Relaxed structures from a DFT study of (hexafluoroacetylacetonato)(vinyltrimethylsilane)copper adsorbed on bare Cu(111)

They can include metastable forms and reference structures, such as a clean host or a free molecule. Learned potentials proposed many of the starting structures, and made any amorphous part.

The free adsorbate (C10CuF6H13O2Si), relaxed in r2SCAN+rVV10:
33
C10CuF6H13O2Si
Cu -0.477 -0.184 1.037
F 0.47 3.199 -1.876
C -0.275 3.562 -0.822
F -1.195 4.436 -1.253
F 0.524 4.202 0.044
C -0.888 2.322 -0.157
O -0.022 1.479 0.198
C -2.273 2.251 -0.012
C -2.899 1.155 0.586
C -4.43 1.157 0.708
F -4.947 0.11 0.05
F -4.792 1.053 1.994
F -4.993 2.269 0.214
O -2.369 0.116 1.058
H -2.878 3.066 -0.371
C -0.042 -1.931 1.801
C 1.118 -1.274 1.38
Si 1.979 -1.556 -0.268
C 0.682 -1.883 -1.578
C 2.972 -0.035 -0.687
C 3.1 -3.045 -0.1
H -0.53 -2.668 1.167
H -0.329 -1.967 2.848
H 1.688 -0.758 2.157
H 0.031 -2.72 -1.317
H 1.158 -2.128 -2.531
H 0.052 -1.005 -1.746
H 3.719 0.174 0.083
H 2.329 0.842 -0.776
H 3.504 -0.165 -1.632
H 2.532 -3.943 0.15
H 3.635 -3.236 -1.033
H 3.845 -2.894 0.684

A slab (C10Cu109F6H13O2Si), relaxed in r2SCAN+rVV10 with the first 54 atoms held:
141
Lattice="13.0813 0 0 -6.5407 11.3288 0 0 0 30" pbc="T T F"
Cu 2.907 0 5
Cu 7.267 0 5
Cu 11.628 0 5
Cu 0.727 1.259 5
Cu 5.087 1.259 5
Cu 9.448 1.259 5
Cu -1.454 2.518 5
Cu 2.907 2.518 5
Cu 7.267 2.518 5
Cu 0.727 3.776 5
Cu 5.087 3.776 5
Cu 9.448 3.776 5
Cu -1.454 5.035 5
Cu 2.907 5.035 5
Cu 7.267 5.035 5
Cu -3.634 6.294 5
Cu 0.727 6.294 5
Cu 5.087 6.294 5
Cu -1.454 7.553 5
Cu 2.907 7.553 5
Cu 7.267 7.553 5
Cu -3.634 8.811 5
Cu 0.727 8.811 5
Cu 5.087 8.811 5
Cu -5.814 10.07 5
Cu -1.454 10.07 5
Cu 2.907 10.07 5
Cu 1.454 0 7.056
Cu 5.814 0 7.056
Cu 10.174 0 7.056
Cu -0.727 1.259 7.056
Cu 3.634 1.259 7.056
Cu 7.994 1.259 7.056
Cu 1.454 2.518 7.056
Cu 5.814 2.518 7.056
Cu 10.174 2.518 7.056
Cu -0.727 3.776 7.056
Cu 3.634 3.776 7.056
Cu 7.994 3.776 7.056
Cu -2.907 5.035 7.056
Cu 1.454 5.035 7.056
Cu 5.814 5.035 7.056
Cu -0.727 6.294 7.056
Cu 3.634 6.294 7.056
Cu 7.994 6.294 7.056
Cu -2.907 7.553 7.056
Cu 1.454 7.553 7.056
Cu 5.814 7.553 7.056
Cu -5.087 8.811 7.056
Cu -0.727 8.811 7.056
Cu 3.634 8.811 7.056
Cu -2.907 10.07 7.056
Cu 1.454 10.07 7.056
Cu 5.814 10.07 7.056
Cu 2.174 1.233 9.121
Cu 6.538 1.242 9.087
Cu 10.895 1.247 9.1
Cu -0.008 2.504 9.093
Cu 4.357 2.504 9.085
Cu 8.713 2.505 9.098
Cu 2.168 3.768 9.086
Cu 6.529 3.763 9.104
Cu 10.894 3.764 9.099
Cu -0.013 5.031 9.091
Cu 4.356 5.016 9.107
Cu 8.713 5.023 9.099
Cu -2.19 6.283 9.099
Cu 2.175 6.279 9.102
Cu 6.531 6.278 9.099
Cu -0.008 7.543 9.099
Cu 4.353 7.537 9.098
Cu 8.712 7.543 9.099
Cu -2.189 8.798 9.099
Cu 2.174 8.798 9.1
Cu 6.534 8.796 9.093
Cu -4.356 10.075 9.133
Cu -0.007 10.058 9.093
Cu 4.354 10.054 9.1
Cu -2.196 11.317 9.126
Cu 2.18 11.315 9.094
Cu 6.528 11.312 9.092
Cu 0.681 1.242 11.122
Cu 9.438 1.238 11.139
Cu 5.112 1.252 11.124
Cu 2.89 2.52 11.09
Cu 7.272 2.499 11.127
Cu 11.606 2.503 11.145
Cu 0.697 3.766 11.103
Cu 9.437 3.759 11.136
Cu -1.472 5.019 11.138
Cu 2.895 5.028 11.142
Cu 7.254 5.018 11.135
Cu 0.714 6.278 11.133
Cu 5.077 6.272 11.139
Cu 9.435 6.275 11.137
Cu -1.462 7.53 11.139
Cu 2.899 7.535 11.14
Cu 7.254 7.533 11.133
Cu -3.641 8.784 11.136
Cu 0.723 8.787 11.142
Cu 5.074 8.787 11.137
Cu -1.442 10.037 11.126
Cu 2.898 10.048 11.141
Cu 7.242 10.05 11.116
Cu 0.732 11.299 11.118
Cu 5.065 11.307 11.139
Cu 5.07 3.743 11.176
Cu -3.625 11.323 11.272
Cu 4.198 2.327 13.155
O 3.073 0.27 13.439
H 7.136 4.486 13.528
H 6.792 1.992 13.74
O 2.482 3.155 13.755
H 4.142 5.428 13.838
C 1.993 0.221 14.087
F -4.213 9.185 14.108
H 5.74 0.548 14.168
C 5.88 1.626 14.204
C 1.457 2.63 14.249
F 0.523 4.821 14.192
F 6.821 9.882 14.276
C 1.15 1.277 14.438
C 7.223 4.61 14.616
C -4.982 10.159 14.598
F -0.828 3.208 14.708
C 0.438 3.642 14.811
H 7.51 5.65 14.795
H 0.224 1.038 14.943
C 4.3 5.451 14.921
C 5.126 2.442 15.018
H 8.042 3.97 14.955
H 4.625 6.462 15.186
H 3.334 5.268 15.395
Si 5.599 4.218 15.453
H 4.347 1.955 15.61
F -4.893 10.114 15.941
F 0.69 3.85 16.12
C 5.78 4.261 17.315
H 6.07 5.26 17.648
H 6.54 3.557 17.659
H 4.839 4.008 17.808

A slab (C10Cu109F6H13O2Si), relaxed in r2SCAN+rVV10 with the first 54 atoms held:
141
Lattice="13.0813 0 0 -6.5407 11.3288 0 0 0 30" pbc="T T F"
Cu 2.907 0 5
Cu 7.267 0 5
Cu 11.628 0 5
Cu 0.727 1.259 5
Cu 5.087 1.259 5
Cu 9.448 1.259 5
Cu -1.454 2.518 5
Cu 2.907 2.518 5
Cu 7.267 2.518 5
Cu 0.727 3.776 5
Cu 5.087 3.776 5
Cu 9.448 3.776 5
Cu -1.454 5.035 5
Cu 2.907 5.035 5
Cu 7.267 5.035 5
Cu -3.634 6.294 5
Cu 0.727 6.294 5
Cu 5.087 6.294 5
Cu -1.454 7.553 5
Cu 2.907 7.553 5
Cu 7.267 7.553 5
Cu -3.634 8.811 5
Cu 0.727 8.811 5
Cu 5.087 8.811 5
Cu -5.814 10.07 5
Cu -1.454 10.07 5
Cu 2.907 10.07 5
Cu 1.454 0 7.056
Cu 5.814 0 7.056
Cu 10.174 0 7.056
Cu -0.727 1.259 7.056
Cu 3.634 1.259 7.056
Cu 7.994 1.259 7.056
Cu 1.454 2.518 7.056
Cu 5.814 2.518 7.056
Cu 10.174 2.518 7.056
Cu -0.727 3.776 7.056
Cu 3.634 3.776 7.056
Cu 7.994 3.776 7.056
Cu -2.907 5.035 7.056
Cu 1.454 5.035 7.056
Cu 5.814 5.035 7.056
Cu -0.727 6.294 7.056
Cu 3.634 6.294 7.056
Cu 7.994 6.294 7.056
Cu -2.907 7.553 7.056
Cu 1.454 7.553 7.056
Cu 5.814 7.553 7.056
Cu -5.087 8.811 7.056
Cu -0.727 8.811 7.056
Cu 3.634 8.811 7.056
Cu -2.907 10.07 7.056
Cu 1.454 10.07 7.056
Cu 5.814 10.07 7.056
Cu 2.175 1.244 9.101
Cu 6.531 1.243 9.099
Cu 10.891 1.248 9.098
Cu -0.008 2.508 9.098
Cu 4.352 2.502 9.098
Cu 8.711 2.508 9.098
Cu 2.174 3.763 9.1
Cu 6.534 3.761 9.093
Cu 10.892 3.763 9.099
Cu -0.006 5.023 9.093
Cu 4.353 5.019 9.1
Cu 8.725 5.039 9.133
Cu -2.196 6.282 9.125
Cu 2.181 6.28 9.094
Cu 6.528 6.277 9.092
Cu -0.002 7.536 9.087
Cu 4.354 7.54 9.1
Cu 8.715 7.526 9.121
Cu -2.184 8.798 9.086
Cu 2.173 8.798 9.098
Cu 6.533 8.798 9.095
Cu -4.373 10.061 9.087
Cu -0.013 10.056 9.104
Cu 4.353 10.058 9.099
Cu -2.185 11.309 9.107
Cu 2.172 11.316 9.099
Cu 6.528 11.325 9.092
Cu 0.714 1.243 11.133
Cu 5.077 1.237 11.137
Cu 9.434 1.238 11.136
Cu 2.899 2.499 11.14
Cu 7.254 2.497 11.132
Cu 11.62 2.494 11.138
Cu 9.441 3.747 11.134
Cu 0.723 3.752 11.142
Cu 5.074 3.751 11.137
Cu -1.44 5.001 11.124
Cu 2.898 5.013 11.142
Cu 7.242 5.015 11.117
Cu 0.731 6.265 11.119
Cu 5.065 6.271 11.14
Cu -1.429 7.549 11.125
Cu 2.897 7.532 11.139
Cu 7.221 7.533 11.121
Cu -3.654 8.813 11.091
Cu 0.732 8.793 11.127
Cu 5.066 8.795 11.145
Cu 2.896 10.052 11.137
Cu 7.238 10.06 11.106
Cu -3.646 11.322 11.141
Cu 0.713 11.311 11.135
Cu 5.069 11.313 11.137
Cu -1.473 10.037 11.177
Cu -3.622 6.286 11.268
Cu -2.354 8.623 13.157
O -3.417 6.511 13.424
H 0.446 10.939 13.532
O -4.114 9.367 13.745
H 0.244 8.409 13.75
H 3.956 0.392 13.864
F 9.026 4.069 14.094
C 8.596 6.418 14.086
H -0.737 6.915 14.176
C -0.65 7.999 14.212
C 7.967 8.802 14.249
F -6.136 10.952 14.184
F 6.953 4.683 14.276
C 7.717 7.439 14.447
C 8.221 5.008 14.593
C 0.536 11.053 14.621
F 5.662 9.288 14.71
H 7.314 0.775 14.81
C 6.909 9.774 14.809
C 4.116 0.411 14.947
H 1.387 10.45 14.946
H 6.806 7.165 14.961
C -1.444 8.777 15.025
H 4.385 1.434 15.224
H 3.162 0.171 15.421
Si -1.061 10.574 15.465
H -2.2 8.253 15.615
F 8.319 4.96 15.935
F 7.154 9.997 16.117
C -0.871 10.62 17.326
H 5.908 0.305 17.66
H -0.072 9.958 17.664
H -1.794 10.317 17.824

A slab (C10Cu109F6H13O2Si), relaxed in r2SCAN+rVV10 with the first 54 atoms held:
141
Lattice="13.0813 0 0 -6.5407 11.3288 0 0 0 30" pbc="T T F"
Cu 2.907 0 5
Cu 7.267 0 5
Cu 11.628 0 5
Cu 0.727 1.259 5
Cu 5.087 1.259 5
Cu 9.448 1.259 5
Cu -1.454 2.518 5
Cu 2.907 2.518 5
Cu 7.267 2.518 5
Cu 0.727 3.776 5
Cu 5.087 3.776 5
Cu 9.448 3.776 5
Cu -1.454 5.035 5
Cu 2.907 5.035 5
Cu 7.267 5.035 5
Cu -3.634 6.294 5
Cu 0.727 6.294 5
Cu 5.087 6.294 5
Cu -1.454 7.553 5
Cu 2.907 7.553 5
Cu 7.267 7.553 5
Cu -3.634 8.811 5
Cu 0.727 8.811 5
Cu 5.087 8.811 5
Cu -5.814 10.07 5
Cu -1.454 10.07 5
Cu 2.907 10.07 5
Cu 1.454 0 7.056
Cu 5.814 0 7.056
Cu 10.174 0 7.056
Cu -0.727 1.259 7.056
Cu 3.634 1.259 7.056
Cu 7.994 1.259 7.056
Cu 1.454 2.518 7.056
Cu 5.814 2.518 7.056
Cu 10.174 2.518 7.056
Cu -0.727 3.776 7.056
Cu 3.634 3.776 7.056
Cu 7.994 3.776 7.056
Cu -2.907 5.035 7.056
Cu 1.454 5.035 7.056
Cu 5.814 5.035 7.056
Cu -0.727 6.294 7.056
Cu 3.634 6.294 7.056
Cu 7.994 6.294 7.056
Cu -2.907 7.553 7.056
Cu 1.454 7.553 7.056
Cu 5.814 7.553 7.056
Cu -5.087 8.811 7.056
Cu -0.727 8.811 7.056
Cu 3.634 8.811 7.056
Cu -2.907 10.07 7.056
Cu 1.454 10.07 7.056
Cu 5.814 10.07 7.056
Cu 2.183 1.238 9.11
Cu 6.537 1.245 9.095
Cu 10.896 1.247 9.1
Cu -0.011 2.509 9.087
Cu 4.354 2.507 9.098
Cu 8.715 2.505 9.098
Cu 2.17 3.767 9.086
Cu 6.541 3.763 9.094
Cu 10.894 3.764 9.099
Cu -0.004 5.015 9.112
Cu 4.353 5.019 9.096
Cu 8.714 5.022 9.099
Cu -2.188 6.281 9.098
Cu 2.169 6.28 9.099
Cu 6.532 6.276 9.099
Cu -0.008 7.54 9.098
Cu 4.352 7.535 9.097
Cu 8.711 7.54 9.095
Cu -2.187 8.8 9.098
Cu 2.17 8.796 9.099
Cu 6.532 8.79 9.092
Cu 4.348 10.047 9.094
Cu -4.361 10.076 9.133
Cu -0.009 10.059 9.098
Cu -2.201 11.319 9.132
Cu 2.175 11.314 9.099
Cu 6.531 11.311 9.091
Cu 0.692 1.228 11.088
Cu 9.432 1.239 11.135
Cu 5.102 1.256 11.128
Cu 2.912 2.534 11.122
Cu 7.266 2.502 11.142
Cu 11.61 2.503 11.136
Cu 5.096 3.767 11.125
Cu 9.437 3.759 11.14
Cu -1.464 5.014 11.137
Cu 2.901 5.028 11.122
Cu 7.262 5.016 11.142
Cu 0.714 6.273 11.136
Cu 5.078 6.274 11.141
Cu 9.438 6.27 11.137
Cu -1.464 7.528 11.133
Cu 2.895 7.533 11.138
Cu 7.254 7.523 11.138
Cu -3.646 8.779 11.12
Cu 0.716 8.79 11.138
Cu 5.069 8.782 11.14
Cu -1.456 10.045 11.135
Cu 2.89 10.045 11.138
Cu 7.236 10.022 11.122
Cu 0.719 11.309 11.137
Cu 5.057 11.295 11.112
Cu 0.726 3.739 11.175
Cu 2.897 0.009 11.268
Cu 1.526 2.244 13.147
O 2.816 0.289 13.441
H 0.957 5.855 13.521
O -0.007 1.101 13.746
H 3.01 4.391 13.743
H -1.262 3.639 13.805
F -1.919 9.86 14.119
C -4.172 10.651 14.114
F 10.696 0.127 14.195
H 3.802 2.792 14.181
C 2.91 3.414 14.209
F -3.482 8.362 14.249
C 6.529 11.295 14.281
C -5.492 10.406 14.494
C 0.883 5.986 14.61
C -3.137 9.615 14.604
H 0.093 6.723 14.786
F 4.973 9.546 14.811
C -1.218 3.784 14.889
C 5.161 10.874 14.852
C 1.831 3.124 15.014
H 1.827 6.414 14.955
H 7.377 9.488 15.024
H -1.966 4.538 15.152
H -1.507 2.841 15.356
Si 0.471 4.363 15.439
H 1.898 2.209 15.607
F -3.056 9.638 15.948
F 5.08 11.255 16.144
C 0.495 4.54 17.301
H -0.262 5.258 17.626
H 1.465 4.889 17.658
H 0.279 3.587 17.79

A slab (C10Cu109F6H13O2Si), relaxed in r2SCAN+rVV10 with the first 54 atoms held:
141
Lattice="13.0813 0 0 -6.5407 11.3288 0 0 0 30" pbc="T T F"
Cu 2.907 0 5
Cu 7.267 0 5
Cu 11.628 0 5
Cu 0.727 1.259 5
Cu 5.087 1.259 5
Cu 9.448 1.259 5
Cu -1.454 2.518 5
Cu 2.907 2.518 5
Cu 7.267 2.518 5
Cu 0.727 3.776 5
Cu 5.087 3.776 5
Cu 9.448 3.776 5
Cu -1.454 5.035 5
Cu 2.907 5.035 5
Cu 7.267 5.035 5
Cu -3.634 6.294 5
Cu 0.727 6.294 5
Cu 5.087 6.294 5
Cu -1.454 7.553 5
Cu 2.907 7.553 5
Cu 7.267 7.553 5
Cu -3.634 8.811 5
Cu 0.727 8.811 5
Cu 5.087 8.811 5
Cu -5.814 10.07 5
Cu -1.454 10.07 5
Cu 2.907 10.07 5
Cu 1.454 0 7.056
Cu 5.814 0 7.056
Cu 10.174 0 7.056
Cu -0.727 1.259 7.056
Cu 3.634 1.259 7.056
Cu 7.994 1.259 7.056
Cu 1.454 2.518 7.056
Cu 5.814 2.518 7.056
Cu 10.174 2.518 7.056
Cu -0.727 3.776 7.056
Cu 3.634 3.776 7.056
Cu 7.994 3.776 7.056
Cu -2.907 5.035 7.056
Cu 1.454 5.035 7.056
Cu 5.814 5.035 7.056
Cu -0.727 6.294 7.056
Cu 3.634 6.294 7.056
Cu 7.994 6.294 7.056
Cu -2.907 7.553 7.056
Cu 1.454 7.553 7.056
Cu 5.814 7.553 7.056
Cu -5.087 8.811 7.056
Cu -0.727 8.811 7.056
Cu 3.634 8.811 7.056
Cu -2.907 10.07 7.056
Cu 1.454 10.07 7.056
Cu 5.814 10.07 7.056
Cu 2.173 1.245 9.095
Cu 6.531 1.242 9.1
Cu 10.894 1.245 9.097
Cu -0.009 2.51 9.095
Cu 4.35 2.503 9.101
Cu 8.711 2.504 9.1
Cu 2.173 3.764 9.1
Cu 6.528 3.754 9.092
Cu 10.893 3.765 9.1
Cu -0.005 5.023 9.1
Cu 4.354 5.025 9.107
Cu 8.716 5.02 9.088
Cu -2.183 6.279 9.098
Cu 2.173 6.282 9.099
Cu 6.531 6.276 9.086
Cu -0.007 7.541 9.098
Cu 4.358 7.544 9.113
Cu 8.723 7.542 9.107
Cu -2.204 8.799 9.124
Cu 2.175 8.797 9.099
Cu 6.53 8.807 9.086
Cu -4.369 10.05 9.121
Cu -0.011 10.055 9.099
Cu 4.353 10.055 9.102
Cu -2.188 11.316 9.097
Cu 2.17 11.317 9.098
Cu 6.537 11.318 9.094
Cu 5.075 1.24 11.141
Cu 9.434 1.239 11.136
Cu 0.719 1.256 11.12
Cu 2.896 2.502 11.14
Cu 7.257 2.491 11.141
Cu 11.619 2.5 11.137
Cu 9.441 3.745 11.141
Cu 0.717 3.76 11.14
Cu 5.078 3.753 11.138
Cu -1.46 5.011 11.142
Cu 2.893 5.017 11.138
Cu 7.264 4.996 11.098
Cu 9.443 6.247 11.121
Cu 0.718 6.276 11.139
Cu -1.463 7.528 11.129
Cu 2.896 7.537 11.141
Cu 7.244 7.527 11.078
Cu 0.715 8.794 11.134
Cu 2.893 10.05 11.128
Cu -1.468 10.058 11.136
Cu -3.644 11.321 11.133
Cu 0.712 11.307 11.139
Cu 5.07 11.321 11.126
Cu 5.074 6.271 11.153
Cu -3.664 8.79 11.231
Cu 5.09 8.802 11.173
Cu 7.242 10.066 11.152
Cu 6.721 8.708 13.168
H 3.621 10.962 13.499
H 3.666 7.79 13.662
O -4.205 8.379 13.667
H 6.116 11.297 13.7
O 6.349 6.838 13.788
F -1.588 8.189 13.992
F 5.366 4.443 14.145
C -3.798 7.291 14.138
C 7.176 5.996 14.213
C 6.729 10.555 14.205
H -5.285 10.766 14.223
C 8.564 6.108 14.356
F 7.331 3.621 14.545
F -1.743 6.083 14.479
C -2.334 7.28 14.63
C 3.466 10.95 14.586
C 6.541 4.69 14.732
H 9.099 5.256 14.75
C 3.537 7.894 14.746
H 2.385 10.913 14.749
H 10.376 0.572 14.979
H 2.463 7.898 14.954
C 6.155 9.589 14.997
H 3.974 7.007 15.208
Si 4.308 9.478 15.37
H 6.836 9.009 15.625
F -2.305 7.582 15.942
F 6.316 4.801 16.057
C 4.155 9.548 17.233
H 3.105 9.503 17.532
H 4.58 10.47 17.636
H 4.67 8.707 17.703

The free adsorbate (C10CuF6H13O2Si), relaxed in r2SCAN+rVV10:
33
C10CuF6H13O2Si
Cu 0.149 -1.027 0.512
F -3.154 1.84 -0.795
C -3.588 0.649 -0.356
F -4.615 0.276 -1.132
F -4.056 0.818 0.89
C -2.435 -0.365 -0.355
O -1.453 0.013 0.337
C -2.578 -1.547 -1.08
C -1.573 -2.515 -1.124
C -1.814 -3.792 -1.944
F -3.013 -3.811 -2.543
F -0.879 -3.912 -2.897
F -1.735 -4.87 -1.152
O -0.446 -2.495 -0.566
H -3.492 -1.718 -1.624
C 1.975 -1.331 1.146
C 1.495 -0.097 1.597
Si 1.837 1.559 0.773
C 0.494 2.752 1.272
C 3.509 2.171 1.35
C 1.856 1.32 -1.084
H 2.595 -1.4 0.255
H 2.01 -2.201 1.796
H 1.112 -0.074 2.619
H -0.486 2.393 0.953
H 0.659 3.735 0.824
H 0.467 2.885 2.356
H 4.304 1.478 1.065
H 3.539 2.282 2.436
H 3.739 3.145 0.91
H 0.87 1.037 -1.461
H 2.141 2.249 -1.583
H 2.568 0.553 -1.395

A slab (C10Cu109F6H13O2Si), relaxed in rev-vdW-DF2 with the first 54 atoms held:
141
Lattice="13.2553 0 0 -6.6277 11.4794 0 0 0 30.399" pbc="T T F"
Cu 2.946 0 5.066
Cu 7.364 0 5.066
Cu 11.783 0 5.066
Cu 0.737 1.276 5.066
Cu 5.155 1.276 5.066
Cu 9.574 1.276 5.066
Cu -1.473 2.551 5.066
Cu 2.946 2.551 5.066
Cu 7.364 2.551 5.066
Cu 0.737 3.826 5.066
Cu 5.155 3.826 5.066
Cu 9.574 3.826 5.066
Cu -1.473 5.102 5.066
Cu 2.946 5.102 5.066
Cu 7.364 5.102 5.066
Cu -3.682 6.378 5.066
Cu 0.737 6.378 5.066
Cu 5.155 6.378 5.066
Cu -1.473 7.654 5.066
Cu 2.946 7.654 5.066
Cu 7.364 7.654 5.066
Cu -3.682 8.928 5.066
Cu 0.737 8.928 5.066
Cu 5.155 8.928 5.066
Cu -5.891 10.204 5.066
Cu -1.473 10.204 5.066
Cu 2.946 10.204 5.066
Cu 1.473 0 7.15
Cu 5.891 0 7.15
Cu 10.309 0 7.15
Cu -0.737 1.276 7.15
Cu 3.682 1.276 7.15
Cu 8.1 1.276 7.15
Cu 1.473 2.551 7.15
Cu 5.891 2.551 7.15
Cu 10.309 2.551 7.15
Cu -0.737 3.826 7.15
Cu 3.682 3.826 7.15
Cu 8.1 3.826 7.15
Cu -2.946 5.102 7.15
Cu 1.473 5.102 7.15
Cu 5.891 5.102 7.15
Cu -0.737 6.378 7.15
Cu 3.682 6.378 7.15
Cu 8.1 6.378 7.15
Cu -2.946 7.654 7.15
Cu 1.473 7.654 7.15
Cu 5.891 7.654 7.15
Cu -5.155 8.928 7.15
Cu -0.737 8.928 7.15
Cu 3.682 8.928 7.15
Cu -2.946 10.204 7.15
Cu 1.473 10.204 7.15
Cu 5.891 10.204 7.15
Cu 2.202 1.245 9.237
Cu 6.621 1.254 9.206
Cu 11.037 1.259 9.219
Cu -0.011 2.534 9.211
Cu 4.412 2.533 9.206
Cu 8.827 2.534 9.216
Cu 2.195 3.812 9.206
Cu 6.612 3.808 9.223
Cu 11.037 3.81 9.219
Cu -0.015 5.093 9.212
Cu 4.411 5.077 9.227
Cu 8.827 5.085 9.217
Cu -2.222 6.362 9.219
Cu 2.201 6.358 9.22
Cu 6.616 6.358 9.218
Cu -0.01 7.639 9.218
Cu 4.408 7.633 9.218
Cu 8.825 7.639 9.217
Cu -2.22 8.911 9.217
Cu 2.2 8.911 9.219
Cu 6.619 8.909 9.213
Cu -0.009 10.187 9.212
Cu 4.409 10.184 9.22
Cu -2.229 11.464 9.245
Cu 2.207 11.461 9.213
Cu 6.613 11.458 9.21
Cu -4.416 10.205 9.251
Cu 2.922 2.543 11.242
Cu 9.559 1.248 11.289
Cu 0.69 1.253 11.265
Cu 5.173 1.261 11.275
Cu 7.364 2.527 11.273
Cu 11.758 2.528 11.294
Cu 0.704 3.807 11.256
Cu 5.133 3.784 11.33
Cu 9.558 3.802 11.286
Cu -1.494 5.078 11.288
Cu 2.928 5.085 11.29
Cu 7.346 5.076 11.281
Cu 5.141 6.346 11.287
Cu 0.719 6.353 11.283
Cu 9.556 6.351 11.287
Cu -1.486 7.623 11.289
Cu 2.933 7.627 11.288
Cu 7.347 7.625 11.285
Cu -3.693 8.895 11.282
Cu 0.728 8.898 11.292
Cu 5.139 8.897 11.287
Cu -1.467 10.165 11.274
Cu 2.934 10.175 11.291
Cu 7.336 10.178 11.265
Cu 0.736 11.443 11.267
Cu 5.131 11.451 11.289
Cu -3.682 11.465 11.427
Cu 4.246 2.346 13.33
O 3.095 0.271 13.638
H 7.392 4.48 13.806
H 6.859 1.939 13.926
O 2.545 3.203 13.994
H 4.415 5.517 13.989
C 2.062 0.24 14.371
H 5.752 0.526 14.376
C 5.932 1.607 14.403
F -4.242 9.336 14.402
F 0.536 4.836 14.495
F 6.954 10.058 14.545
C 1.56 2.671 14.578
C 1.271 1.314 14.799
C 7.429 4.55 14.908
C -5.012 10.325 14.887
C 4.517 5.519 15.088
C 5.207 2.458 15.213
C 0.587 3.697 15.211
H 7.767 5.569 15.154
F -0.675 3.223 15.33
H 8.196 3.844 15.262
H 0.382 1.081 15.384
H 4.869 6.519 15.389
H 3.515 5.364 15.512
Si 5.744 4.221 15.668
H 4.408 2.002 15.817
F -4.941 10.278 16.243
F 1.023 4.016 16.462
C 5.843 4.245 17.545
H 6.557 3.497 17.921
H 6.169 5.234 17.901
H 4.861 4.034 17.996

A slab (C10Cu109F6H13O2Si), relaxed in vdW-DF2 with the first 54 atoms held:
141
Lattice="13.7917 0 0 -6.8958 11.9439 0 0 0 31.629" pbc="T T F"
Cu 3.065 0 5.271
Cu 7.662 0 5.271
Cu 12.259 0 5.271
Cu 0.766 1.327 5.271
Cu 5.363 1.327 5.271
Cu 9.961 1.327 5.271
Cu -1.533 2.655 5.271
Cu 3.065 2.655 5.271
Cu 7.662 2.655 5.271
Cu 0.767 3.981 5.271
Cu 5.363 3.981 5.271
Cu 9.961 3.981 5.271
Cu -1.533 5.308 5.271
Cu 3.065 5.308 5.271
Cu 7.662 5.308 5.271
Cu -3.831 6.636 5.271
Cu 0.766 6.636 5.271
Cu 5.363 6.636 5.271
Cu -1.533 7.963 5.271
Cu 3.065 7.963 5.271
Cu 7.662 7.963 5.271
Cu -3.831 9.289 5.271
Cu 0.767 9.289 5.271
Cu 5.363 9.289 5.271
Cu -6.13 10.617 5.271
Cu -1.533 10.617 5.271
Cu 3.065 10.617 5.271
Cu 1.533 0 7.439
Cu 6.13 0 7.439
Cu 10.726 0 7.439
Cu -0.766 1.327 7.439
Cu 3.831 1.327 7.439
Cu 8.428 1.327 7.439
Cu 1.533 2.655 7.439
Cu 6.13 2.655 7.439
Cu 10.726 2.655 7.439
Cu -0.766 3.981 7.439
Cu 3.831 3.981 7.439
Cu 8.428 3.981 7.439
Cu -3.065 5.308 7.439
Cu 1.533 5.308 7.439
Cu 6.13 5.308 7.439
Cu -0.767 6.636 7.439
Cu 3.831 6.636 7.439
Cu 8.428 6.636 7.439
Cu -3.065 7.963 7.439
Cu 1.533 7.963 7.439
Cu 6.13 7.963 7.439
Cu -5.363 9.289 7.439
Cu -0.767 9.289 7.439
Cu 3.831 9.289 7.439
Cu -3.065 10.617 7.439
Cu 1.533 10.617 7.439
Cu 6.13 10.617 7.439
Cu 2.283 1.298 9.589
Cu 6.877 1.295 9.585
Cu 11.478 1.299 9.589
Cu -0.019 2.626 9.582
Cu 4.588 2.627 9.58
Cu 9.177 2.627 9.585
Cu 2.282 3.954 9.583
Cu 6.869 3.954 9.596
Cu 11.478 3.954 9.588
Cu -0.02 5.288 9.583
Cu 4.586 5.271 9.603
Cu 9.18 5.282 9.587
Cu -2.316 6.611 9.589
Cu 2.286 6.605 9.591
Cu 6.878 6.608 9.589
Cu -0.017 7.938 9.589
Cu 4.58 7.934 9.589
Cu 9.177 7.937 9.59
Cu -2.317 9.262 9.59
Cu 2.283 9.262 9.591
Cu 6.879 9.261 9.589
Cu -4.609 10.595 9.598
Cu -0.015 10.588 9.586
Cu 4.581 10.587 9.592
Cu -2.31 11.922 9.601
Cu 2.287 11.916 9.585
Cu 6.876 11.911 9.585
Cu 0.725 1.288 11.73
Cu 3.035 2.617 11.716
Cu 7.658 2.612 11.727
Cu 0.725 3.943 11.715
Cu 9.94 3.94 11.743
Cu -1.564 5.27 11.747
Cu 3.034 5.28 11.748
Cu 7.637 5.27 11.734
Cu 0.739 6.599 11.743
Cu 5.342 6.593 11.747
Cu 9.936 6.597 11.749
Cu -1.545 10.57 11.742
Cu 7.633 10.577 11.743
Cu 0.752 11.894 11.735
Cu 5.36 1.296 11.774
Cu 9.938 1.283 11.752
Cu 12.229 2.613 11.754
Cu 5.334 3.927 11.819
Cu -1.557 7.921 11.753
Cu 3.042 7.923 11.751
Cu 7.637 7.922 11.752
Cu -3.854 9.246 11.752
Cu 0.745 9.246 11.754
Cu 5.34 9.246 11.753
Cu 3.043 10.573 11.753
Cu -3.851 11.896 11.76
Cu 5.334 11.902 11.752
Cu 4.434 2.531 13.861
H 7.837 4.876 14.374
O 3.43 0.646 14.612
H 7.223 2.23 14.627
H 4.844 5.927 14.577
O 2.809 3.579 14.725
F 0.449 5.021 14.857
F 7.396 10.956 15.103
C 2.318 0.637 15.205
H 6.078 0.909 15.19
C 6.321 1.967 15.17
F -4.334 10.16 15.162
C 1.808 3.076 15.321
C 7.89 4.978 15.464
C 1.495 1.728 15.566
C -5.127 11.171 15.61
C 4.952 5.955 15.666
H 8.236 5.995 15.675
H 8.653 4.283 15.827
C 5.645 2.89 15.913
C 0.821 4.155 15.858
H 5.284 6.961 15.942
H 0.573 1.51 16.082
H 3.961 5.791 16.097
Si 6.206 4.677 16.273
F -0.333 3.64 16.393
H 4.812 2.515 16.51
F 1.426 4.905 16.839
F -5.22 11.053 16.979
C 6.354 4.783 18.159
H 7.082 4.065 18.545
H 6.675 5.783 18.462
H 5.394 4.582 18.643
